Relaxed structures: P-3m1 CaMg2Bi2(10-11) on Fm-3m K2Se(110)

2 cells of CaMg2Bi2(10-11) on 2 of K2Se(110), with [1-210] along [1-1-2]; the film is strained by +5.0% and −4.4% in the plane and +0.4% along its normal. The learned potential PET-MAD placed the film on the substrate, for up to three pairs of terminations. DFT then relaxed up to 6 Å on each side of the interface, with the rest of the substrate held and the rest of the film rigid, and the same atoms of each slab alone.

The interface (28 Bi, 14 Ca, 28 K, 28 Mg and 14 Se atoms), relaxed in r2SCAN+rVV10:
112
Lattice="5.3996 7.6361 0 -5.3996 7.6361 0 0 0 56" pbc="T T F"
K -2.704 5.866 7.009
K 2.695 5.866 7.009
K -2.705 9.407 7.013
K 2.695 9.407 7.013
Se -0.007 7.634 7.15
Se 5.392 7.634 7.15
Se 2.693 3.818 9.607
Se 2.693 11.454 9.607
K -0.004 1.921 9.722
K -0.003 5.715 9.726
K -0.004 9.557 9.722
K -0.003 13.352 9.726
Se 0 0 12.374
K -2.7 5.727 12.374
K 2.7 5.727 12.374
Se 0 7.636 12.374
K -2.7 9.545 12.374
K 2.7 9.545 12.374
K 0 1.909 15.073
Se -2.7 3.818 15.073
Se 2.7 3.818 15.073
K 0 5.727 15.073
K 0 9.545 15.073
K 0 13.363 15.073
Se 0 0 17.773
K -2.7 5.727 17.773
K 2.7 5.727 17.773
Se 0 7.636 17.773
K -2.7 9.545 17.773
K 2.7 9.545 17.773
K 0.032 2.016 20.349
K 0.013 13.295 20.343
Se 2.707 3.843 20.489
K -0.041 5.694 20.478
K -0.064 9.526 20.48
Se 2.663 11.414 20.489
Se -5.344 7.668 22.777
K 2.718 5.77 23.148
Se -0.109 7.585 23.116
K 2.668 9.412 23.108
K -2.767 5.702 23.224
K -2.659 9.633 23.356
Mg 0.09 0.435 25.241
Bi -0.018 3.423 25.89
Ca -0.26 7.396 25.966
Bi 2.875 7.597 26.283
Mg 2.307 4.808 26.542
Bi -0.822 10.691 26.577
Bi -3.243 6.605 26.711
Ca 2.323 10.924 26.866
Mg -3.298 9.383 27.542
Mg -0.412 13.466 27.609
Mg -0.138 3.912 28.892
Mg 2.539 7.772 29.109
Bi -0.02 6.758 29.712
Bi 2.706 10.637 29.867
Ca -0.46 10.229 30.02
Ca -3.123 6.457 30.107
Bi -3.565 9.85 30.452
Bi -0.865 13.668 30.452
Mg -0.74 1.255 31.205
Mg 1.96 5.073 31.205
Mg -0.298 7.112 32.645
Mg 2.402 10.93 32.645
Bi -2.87 6.149 33.395
Bi -0.17 9.967 33.395
Ca -3.297 9.591 33.734
Ca -0.597 13.409 33.734
Bi -1.021 1.583 34.078
Bi 1.678 5.401 34.078
Mg -0.895 4.442 34.832
Mg 1.804 8.26 34.832
Mg -3.154 6.48 36.271
Mg -0.454 10.298 36.271
Bi -3.026 9.335 37.022
Bi -0.326 13.154 37.022
Ca -0.753 1.323 37.361
Ca 1.947 5.141 37.361
Bi -1.177 4.77 37.705
Bi 1.523 8.588 37.705
Mg -1.051 7.629 38.458
Mg 1.648 11.447 38.458
Mg -3.31 9.667 39.898
Mg -0.61 13.485 39.898
Bi -0.482 1.068 40.648
Bi 2.217 4.886 40.648
Ca -0.909 4.51 40.987
Ca 1.791 8.328 40.987
Bi -1.333 7.957 41.331
Bi 1.367 11.775 41.331
Mg -3.907 6.997 42.084
Mg -1.207 10.815 42.084
Mg -0.766 1.4 43.524
Mg 1.934 5.218 43.524
Bi -0.638 4.255 44.275
Bi 2.062 8.073 44.275
Ca -1.057 7.646 44.688
Ca 1.643 11.464 44.688
Bi -4.217 7.322 44.944
Bi -1.518 11.14 44.944
Mg 1.296 2.56 45.785
Mg 3.996 6.378 45.785
Mg -0.995 4.597 47.148
Mg 1.705 8.415 47.148
Bi -0.815 7.417 48.047
Bi 1.885 11.235 48.047
Ca -3.9 7.005 48.106
Ca -1.2 10.823 48.106
Bi 1.104 2.859 48.7
Bi 3.804 6.677 48.7
Mg 1.22 5.701 49.013
Mg 3.92 9.519 49.013

The strained slab of P-3m1 CaMg2Bi2(10-11) alone (28 Bi, 14 Ca and 28 Mg atoms), relaxed in r2SCAN+rVV10:
70
Lattice="5.3996 7.6361 0 -5.3996 7.6361 0 0 0 38.4" pbc="T T F"
Mg -0.049 0.774 7.553
Mg 2.65 4.592 7.553
Bi 0.064 3.624 7.857
Bi 2.764 7.442 7.857
Bi -3.399 6.682 8.484
Ca -0.316 7.108 8.485
Bi -0.699 10.5 8.484
Ca 2.384 10.926 8.485
Mg -3.213 9.497 9.424
Mg -0.514 13.315 9.424
Mg -0.112 3.917 10.791
Mg 2.587 7.735 10.791
Bi 0.002 6.783 11.621
Bi 2.701 10.601 11.621
Ca -3.151 6.449 11.884
Ca -0.452 10.267 11.884
Bi -3.571 9.847 12.286
Bi -0.871 13.664 12.286
Mg -0.746 1.251 13.039
Mg 1.954 5.069 13.039
Mg -0.304 7.108 14.479
Mg 2.396 10.926 14.479
Bi -2.876 6.145 15.229
Bi -0.176 9.963 15.229
Ca -3.303 9.587 15.568
Ca -0.603 13.405 15.568
Bi -1.027 1.579 15.912
Bi 1.672 5.397 15.912
Mg -0.901 4.438 16.665
Mg 1.798 8.256 16.665
Mg -3.16 6.476 18.105
Mg -0.46 10.294 18.105
Bi -3.032 9.331 18.856
Bi -0.333 13.15 18.856
Ca -0.759 1.319 19.194
Ca 1.941 5.137 19.194
Bi -1.183 4.766 19.538
Bi 1.516 8.584 19.538
Mg -1.058 7.625 20.292
Mg 1.642 11.443 20.292
Mg -3.316 9.663 21.732
Mg -0.616 13.481 21.732
Bi -0.488 1.064 22.482
Bi 2.211 4.882 22.482
Ca -0.915 4.506 22.821
Ca 1.785 8.324 22.821
Bi -1.339 7.953 23.165
Bi 1.361 11.771 23.165
Mg -3.913 6.993 23.918
Mg -1.213 10.811 23.918
Mg -0.772 1.396 25.358
Mg 1.928 5.214 25.358
Bi -0.644 4.251 26.109
Bi 2.055 8.069 26.109
Ca -1.063 7.642 26.522
Ca 1.637 11.46 26.522
Bi -4.223 7.318 26.778
Bi -1.524 11.136 26.778
Mg 1.29 2.556 27.618
Mg 3.989 6.374 27.618
Mg -1.001 4.593 28.982
Mg 1.699 8.411 28.982
Ca -3.906 7.001 29.94
Bi -0.821 7.413 29.881
Ca -1.207 10.819 29.94
Bi 1.879 11.231 29.881
Bi 1.098 2.855 30.534
Bi 3.798 6.673 30.534
Mg 1.214 5.697 30.847
Mg 3.914 9.515 30.847
